Relaxed structures: Pnma NiGe(101) on Fm-3m Cu(100)

3 cells of NiGe(101) on 12 of Cu(100), with [10-1] along [011]; the film is strained by −1.8% and −3.5% in the plane and +1.7% along its normal. The learned potential PET-MAD placed the film on the substrate, for up to three pairs of terminations. DFT then relaxed up to 6 Å on each side of the interface, with the rest of the substrate held and the rest of the film rigid, and the same atoms of each slab alone.

The interface (84 Cu, 36 Ge and 36 Ni atoms), relaxed in r2SCAN+rVV10:
156
Lattice="7.5718 0 0 0 10.0957 0 0 0 38.4" pbc="T T F"
Cu 0 2.523 7.632
Cu 2.524 2.523 7.632
Cu 5.048 2.523 7.632
Cu 0 5.047 7.632
Cu 2.524 5.047 7.632
Cu 5.048 5.047 7.632
Cu 0 7.571 7.632
Cu 2.524 7.571 7.632
Cu 5.048 7.571 7.632
Cu 0 10.095 7.632
Cu 2.524 10.095 7.632
Cu 5.048 10.095 7.632
Cu 1.261 1.261 9.35
Cu 3.785 1.261 9.35
Cu 6.309 1.261 9.35
Cu 1.261 3.784 9.35
Cu 3.785 3.784 9.35
Cu 6.309 3.784 9.35
Cu 1.261 6.308 9.35
Cu 3.785 6.308 9.35
Cu 6.309 6.308 9.35
Cu 1.261 8.832 9.35
Cu 3.785 8.832 9.35
Cu 6.309 8.832 9.35
Cu 0.001 0.001 11.127
Cu 2.525 0.001 11.127
Cu 5.048 0.001 11.127
Cu 0.001 2.525 11.127
Cu 2.525 2.525 11.127
Cu 5.048 2.525 11.127
Cu 0.001 5.049 11.127
Cu 2.525 5.049 11.127
Cu 5.048 5.049 11.127
Cu 0.001 7.573 11.127
Cu 2.525 7.573 11.127
Cu 5.048 7.573 11.127
Cu 1.262 1.262 12.881
Cu 3.786 1.262 12.881
Cu 6.31 1.262 12.881
Cu 1.262 3.786 12.881
Cu 3.786 3.786 12.881
Cu 6.31 3.786 12.881
Cu 1.262 6.31 12.881
Cu 3.786 6.31 12.881
Cu 6.31 6.31 12.881
Cu 1.262 8.834 12.881
Cu 3.786 8.834 12.881
Cu 6.31 8.834 12.881
Cu 0.014 2.514 14.648
Cu 2.537 2.514 14.647
Cu 5.048 2.508 14.623
Cu 5.043 5.076 14.629
Cu 5.033 10.069 14.649
Cu 0.012 5.068 14.651
Cu 2.534 5.062 14.655
Cu 2.515 7.583 14.672
Cu 5.029 7.588 14.655
Cu 7.567 7.587 14.671
Cu 0.003 10.076 14.665
Cu 2.521 10.078 14.672
Cu 6.292 3.804 16.326
Cu 3.807 1.245 16.43
Cu 6.29 1.214 16.375
Cu 1.284 1.252 16.427
Cu 1.308 3.785 16.396
Cu 3.828 3.787 16.392
Cu 1.259 6.321 16.441
Cu 6.284 6.362 16.416
Cu 3.794 6.332 16.455
Cu 1.216 8.833 16.497
Cu 3.774 8.823 16.497
Cu 6.269 8.821 16.494
Cu 7.496 2.56 18.018
Cu 7.504 5.006 18.076
Cu 2.539 0.043 18.229
Cu 5.132 2.526 18.164
Cu 2.659 2.555 18.209
Cu 2.618 4.991 18.188
Cu 5.116 5.05 18.188
Cu 2.478 7.534 18.249
Cu 5.057 0.015 18.316
Cu 7.474 0.082 18.266
Cu 7.431 7.525 18.346
Cu 5.002 7.55 18.425
Ge 1.087 2.112 19.908
Ge 1.131 5.807 19.866
Ge 1.146 8.952 19.875
Ge 4.144 2.251 20.335
Ge 4.144 5.64 20.317
Ge 4.178 8.998 20.325
Ni 6.436 5.805 20.437
Ni 6.425 2.126 20.49
Ni 6.456 8.954 20.49
Ni 2.525 3.939 20.589
Ni 2.583 0.545 20.708
Ni 2.611 7.346 20.74
Ni 4.764 0.572 22.021
Ni 4.763 3.95 21.981
Ge 7.007 3.961 21.985
Ni 4.767 7.314 22.03
Ge 7.006 0.542 22.171
Ni 1.033 2.26 22.176
Ni 1.045 5.629 22.156
Ge 7.01 7.324 22.186
Ni 1.062 8.986 22.199
Ge 2.55 3.943 22.905
Ge 2.557 0.585 22.984
Ge 2.559 7.302 23.005
Ge 4.57 2.277 23.697
Ge 4.569 5.613 23.699
Ge 4.561 8.993 23.713
Ge 0.04 2.275 24.37
Ge 0.046 5.612 24.363
Ge 0.045 8.995 24.392
Ni 6.013 0.584 24.542
Ni 6.014 3.945 24.545
Ni 6.018 7.304 24.542
Ni 2.313 2.279 24.574
Ni 2.314 5.602 24.58
Ni 2.311 8.997 24.601
Ni 0.679 0.58 26
Ni 0.679 3.945 26
Ni 0.679 7.31 26
Ni 4.548 2.262 26.053
Ni 4.548 5.627 26.053
Ni 4.548 8.992 26.053
Ge 2.942 0.578 26.181
Ge 2.942 3.943 26.181
Ge 2.942 7.309 26.181
Ge 6.013 0.579 26.886
Ge 6.013 3.944 26.886
Ge 6.013 7.31 26.886
Ge 0.48 2.263 27.671
Ge 0.48 5.628 27.671
Ge 0.48 8.993 27.671
Ni 1.956 0.581 28.437
Ge 3.568 2.262 28.381
Ni 1.956 3.946 28.437
Ge 3.568 5.627 28.381
Ni 1.956 7.311 28.437
Ge 3.568 8.993 28.381
Ni 5.85 2.262 28.561
Ni 5.85 5.627 28.561
Ni 5.85 8.993 28.561
Ni 4.226 0.579 29.85
Ni 4.226 3.945 29.85
Ni 4.226 7.31 29.85
Ni 0.542 2.262 29.99
Ni 0.542 5.627 29.99
Ni 0.542 8.992 29.99
Ge 6.484 0.58 30.238
Ge 6.484 3.945 30.238
Ge 6.484 7.31 30.238
Ge 2.092 0.578 30.815
Ge 2.092 3.943 30.815
Ge 2.092 7.308 30.815

The strained slab of Pnma NiGe(101) alone (36 Ge and 36 Ni atoms), relaxed in r2SCAN+rVV10:
72
Lattice="7.5718 0 0 0 10.0957 0 0 0 25.6" pbc="T T F"
Ge 0.932 2.263 7.298
Ge 0.942 5.607 7.302
Ge 0.947 9.018 7.302
Ge 4.106 2.271 7.82
Ge 4.079 5.623 7.828
Ge 4.074 8.998 7.836
Ni 2.486 0.608 8.119
Ni 2.482 3.928 8.12
Ni 2.47 7.308 8.112
Ni 6.356 2.276 8.242
Ni 6.347 5.617 8.243
Ni 6.347 9.002 8.24
Ni 4.751 0.586 9.535
Ni 4.75 3.946 9.538
Ni 4.753 7.311 9.528
Ge 7.02 0.587 9.685
Ni 1.051 2.268 9.682
Ge 7.018 3.948 9.704
Ni 1.053 5.625 9.68
Ge 7.025 7.312 9.674
Ni 1.053 9.002 9.678
Ge 2.547 0.586 10.419
Ge 2.549 3.947 10.421
Ge 2.546 7.312 10.41
Ge 4.56 2.264 11.209
Ge 4.56 5.634 11.204
Ge 4.562 8.993 11.201
Ge 0.048 2.264 11.906
Ge 0.051 5.633 11.905
Ge 0.051 8.996 11.902
Ni 6.019 0.58 12.062
Ni 2.312 2.265 12.096
Ni 6.019 3.95 12.063
Ni 2.315 5.633 12.092
Ni 6.021 7.315 12.06
Ni 2.316 8.993 12.089
Ni 0.67 0.583 13.517
Ni 0.67 3.949 13.517
Ni 0.67 7.314 13.517
Ni 4.538 2.265 13.57
Ni 4.538 5.63 13.57
Ni 4.538 8.996 13.57
Ge 2.933 0.582 13.698
Ge 2.933 3.947 13.698
Ge 2.933 7.312 13.698
Ge 6.003 0.583 14.403
Ge 6.003 3.948 14.403
Ge 6.003 7.313 14.403
Ge 0.471 2.266 15.188
Ge 0.471 5.631 15.188
Ge 0.471 8.997 15.188
Ge 3.559 2.266 15.898
Ge 3.559 5.631 15.898
Ge 3.559 8.996 15.898
Ni 1.947 0.584 15.954
Ni 1.947 3.949 15.954
Ni 1.947 7.315 15.954
Ni 5.841 2.266 16.078
Ni 5.841 5.631 16.078
Ni 5.841 8.996 16.078
Ni 4.217 0.583 17.367
Ni 4.217 3.948 17.367
Ni 4.217 7.313 17.367
Ni 0.532 2.265 17.507
Ni 0.532 5.631 17.507
Ni 0.532 8.996 17.507
Ge 6.475 0.583 17.755
Ge 6.475 3.948 17.755
Ge 6.475 7.314 17.755
Ge 2.083 0.582 18.332
Ge 2.083 3.947 18.332
Ge 2.083 7.312 18.332

The interface (84 Cu, 36 Ge and 36 Ni atoms), relaxed in r2SCAN+rVV10:
156
Lattice="7.5718 0 0 0 10.0957 0 0 0 35.84" pbc="T T F"
Cu 0 2.523 6.507
Cu 2.524 2.523 6.507
Cu 5.048 2.523 6.507
Cu 0 5.047 6.507
Cu 2.524 5.047 6.507
Cu 5.048 5.047 6.507
Cu 0 7.571 6.507
Cu 2.524 7.571 6.507
Cu 5.048 7.571 6.507
Cu 0 10.095 6.507
Cu 2.524 10.095 6.507
Cu 5.048 10.095 6.507
Cu 1.261 1.261 8.225
Cu 3.785 1.261 8.225
Cu 6.309 1.261 8.225
Cu 1.261 3.784 8.225
Cu 3.785 3.784 8.225
Cu 6.309 3.784 8.225
Cu 1.261 6.308 8.225
Cu 3.785 6.308 8.225
Cu 6.309 6.308 8.225
Cu 1.261 8.832 8.225
Cu 3.785 8.832 8.225
Cu 6.309 8.832 8.225
Cu 0.001 0.001 10.003
Cu 2.525 0.001 10.003
Cu 5.048 0.001 10.003
Cu 0.001 2.525 10.003
Cu 2.525 2.525 10.003
Cu 5.048 2.525 10.003
Cu 0.001 5.049 10.003
Cu 2.525 5.049 10.003
Cu 5.048 5.049 10.003
Cu 0.001 7.573 10.003
Cu 2.525 7.573 10.003
Cu 5.048 7.573 10.003
Cu 1.262 1.262 11.757
Cu 3.786 1.262 11.757
Cu 6.31 1.262 11.757
Cu 1.262 3.786 11.757
Cu 3.786 3.786 11.757
Cu 6.31 3.786 11.757
Cu 1.262 6.31 11.757
Cu 3.786 6.31 11.757
Cu 6.31 6.31 11.757
Cu 1.262 8.834 11.757
Cu 3.786 8.834 11.757
Cu 6.31 8.834 11.757
Cu 5.03 0.001 13.527
Cu 0.027 2.529 13.517
Cu 2.53 2.53 13.527
Cu 5.032 2.524 13.526
Cu 0.016 5.058 13.533
Cu 2.543 5.054 13.533
Cu 5.019 5.051 13.533
Cu 0.018 7.561 13.537
Cu 2.547 7.567 13.537
Cu 5.022 7.572 13.532
Cu 0.025 10.083 13.521
Cu 2.53 10.087 13.529
Cu 6.353 1.26 15.222
Cu 6.309 3.787 15.227
Cu 6.296 8.83 15.236
Cu 1.296 1.256 15.325
Cu 3.74 1.266 15.299
Cu 1.322 3.79 15.311
Cu 1.349 6.304 15.304
Cu 6.245 6.309 15.256
Cu 1.323 8.817 15.315
Cu 3.761 3.817 15.352
Cu 3.78 6.322 15.442
Cu 3.761 8.82 15.366
Cu 5.071 0.069 16.941
Cu 5.087 2.484 16.922
Cu 7.568 5.063 16.88
Cu 7.571 7.539 16.882
Cu 0.048 2.547 17.009
Cu 0.029 10.053 16.997
Cu 5.065 4.959 17.145
Cu 2.491 0.023 17.222
Cu 2.516 2.506 17.201
Cu 5.072 7.675 17.164
Cu 2.536 5.017 17.333
Cu 2.542 7.604 17.342
Ge 6.45 6.29 18.865
Ni 0.472 1.232 19.046
Ge 6.363 2.91 19.049
Ni 4.132 3.1 18.986
Ni 4.15 6.294 18.985
Ni 4.124 9.463 18.981
Ge 6.355 9.655 19.045
Ni 0.47 4.517 19.083
Ni 0.47 8.067 19.087
Ge 1.896 6.291 19.544
Ge 1.966 2.903 19.675
Ge 1.967 9.669 19.695
Ge 3.95 1.237 20.439
Ge 3.914 4.676 20.606
Ge 3.912 7.899 20.615
Ge 7.001 1.239 21.207
Ge 6.991 4.598 21.189
Ge 6.988 7.975 21.194
Ni 1.7 1.245 21.41
Ni 5.385 2.922 21.376
Ni 1.68 4.618 21.421
Ni 5.429 6.286 21.413
Ni 1.678 7.948 21.425
Ni 5.384 9.655 21.378
Ni 3.904 1.24 22.844
Ni 0.046 2.928 22.84
Ni 0.051 6.286 22.84
Ni 0.047 9.645 22.843
Ni 3.91 4.594 22.921
Ni 3.908 7.978 22.927
Ge 2.303 2.919 23.039
Ge 2.308 6.284 23.049
Ge 2.303 9.657 23.035
Ge 5.381 2.908 23.714
Ge 5.384 6.286 23.73
Ge 5.377 9.665 23.715
Ge 7.409 1.239 24.509
Ge 7.409 4.604 24.509
Ge 7.409 7.97 24.509
Ge 2.919 1.239 25.213
Ge 2.919 4.604 25.213
Ge 2.919 7.97 25.213
Ni 1.315 2.923 25.319
Ni 1.315 6.288 25.319
Ni 1.315 9.654 25.319
Ni 5.181 1.238 25.375
Ni 5.181 4.603 25.375
Ni 5.181 7.968 25.375
Ni 7.39 1.238 26.822
Ni 3.537 2.922 26.789
Ni 7.39 4.603 26.822
Ni 3.537 6.287 26.789
Ni 7.39 7.968 26.822
Ni 3.537 9.653 26.789
Ge 5.82 2.92 27.03
Ge 5.82 6.285 27.03
Ge 5.82 9.65 27.03
Ge 1.302 2.922 27.67
Ge 1.302 6.287 27.67
Ge 1.302 9.653 27.67
Ge 3.323 1.241 28.593
Ge 3.323 4.606 28.593
Ge 3.323 7.972 28.593
Ni 4.846 2.924 29.129
Ni 4.846 6.289 29.129
Ni 4.846 9.655 29.129
Ni 1.11 1.24 29.197
Ni 1.11 4.606 29.197
Ni 1.11 7.971 29.197
Ge 6.437 1.242 29.384
Ge 6.437 4.607 29.384
Ge 6.437 7.973 29.384

The strained slab of Pnma NiGe(101) alone (36 Ge and 36 Ni atoms), relaxed in r2SCAN+rVV10:
72
Lattice="7.5718 0 0 0 10.0957 0 0 0 24" pbc="T T F"
Ge 6.421 2.913 6.736
Ge 6.42 6.288 6.734
Ge 6.415 9.648 6.724
Ni 0.435 1.226 6.973
Ni 4.181 2.914 6.952
Ni 0.433 4.601 6.971
Ni 4.181 6.287 6.951
Ni 0.435 7.974 6.973
Ni 4.18 9.648 6.952
Ge 1.947 2.916 7.57
Ge 1.948 6.285 7.57
Ge 1.952 9.648 7.58
Ge 3.956 1.234 8.456
Ge 3.954 4.601 8.451
Ge 3.956 7.966 8.457
Ge 7.026 1.234 9.065
Ge 7.027 4.601 9.063
Ge 7.026 7.966 9.064
Ni 5.45 2.919 9.312
Ni 5.449 6.282 9.313
Ni 5.448 9.648 9.316
Ni 1.724 1.238 9.358
Ni 1.724 4.601 9.355
Ni 1.724 7.962 9.358
Ni 0.083 2.918 10.748
Ni 0.083 6.283 10.748
Ni 0.083 9.648 10.749
Ni 3.946 1.236 10.817
Ni 3.947 4.6 10.814
Ni 3.946 7.965 10.817
Ge 2.346 2.919 10.957
Ge 2.346 6.281 10.957
Ge 2.346 9.648 10.956
Ge 5.419 2.917 11.633
Ge 5.419 6.282 11.634
Ge 5.418 9.648 11.635
Ge 7.447 1.236 12.418
Ge 7.447 4.601 12.418
Ge 7.447 7.966 12.418
Ge 2.957 1.235 13.122
Ge 2.957 4.601 13.122
Ge 2.957 7.966 13.122
Ni 1.353 2.919 13.229
Ni 1.353 6.285 13.229
Ni 1.353 9.65 13.229
Ni 5.219 1.234 13.285
Ni 5.219 4.599 13.285
Ni 5.219 7.964 13.285
Ni 7.428 1.234 14.732
Ni 3.575 2.918 14.698
Ni 7.428 4.599 14.732
Ni 3.575 6.284 14.698
Ni 7.428 7.964 14.732
Ni 3.575 9.649 14.698
Ge 5.858 2.916 14.94
Ge 5.858 6.281 14.94
Ge 5.858 9.646 14.94
Ge 1.34 2.918 15.579
Ge 1.34 6.284 15.579
Ge 1.34 9.649 15.579
Ge 3.36 1.238 16.502
Ge 3.36 4.603 16.502
Ge 3.36 7.968 16.502
Ni 4.884 2.92 17.039
Ni 4.884 6.286 17.039
Ni 4.884 9.651 17.039
Ni 1.148 1.237 17.107
Ni 1.148 4.602 17.107
Ni 1.148 7.967 17.107
Ge 6.475 1.238 17.294
Ge 6.475 4.604 17.294
Ge 6.475 7.969 17.294
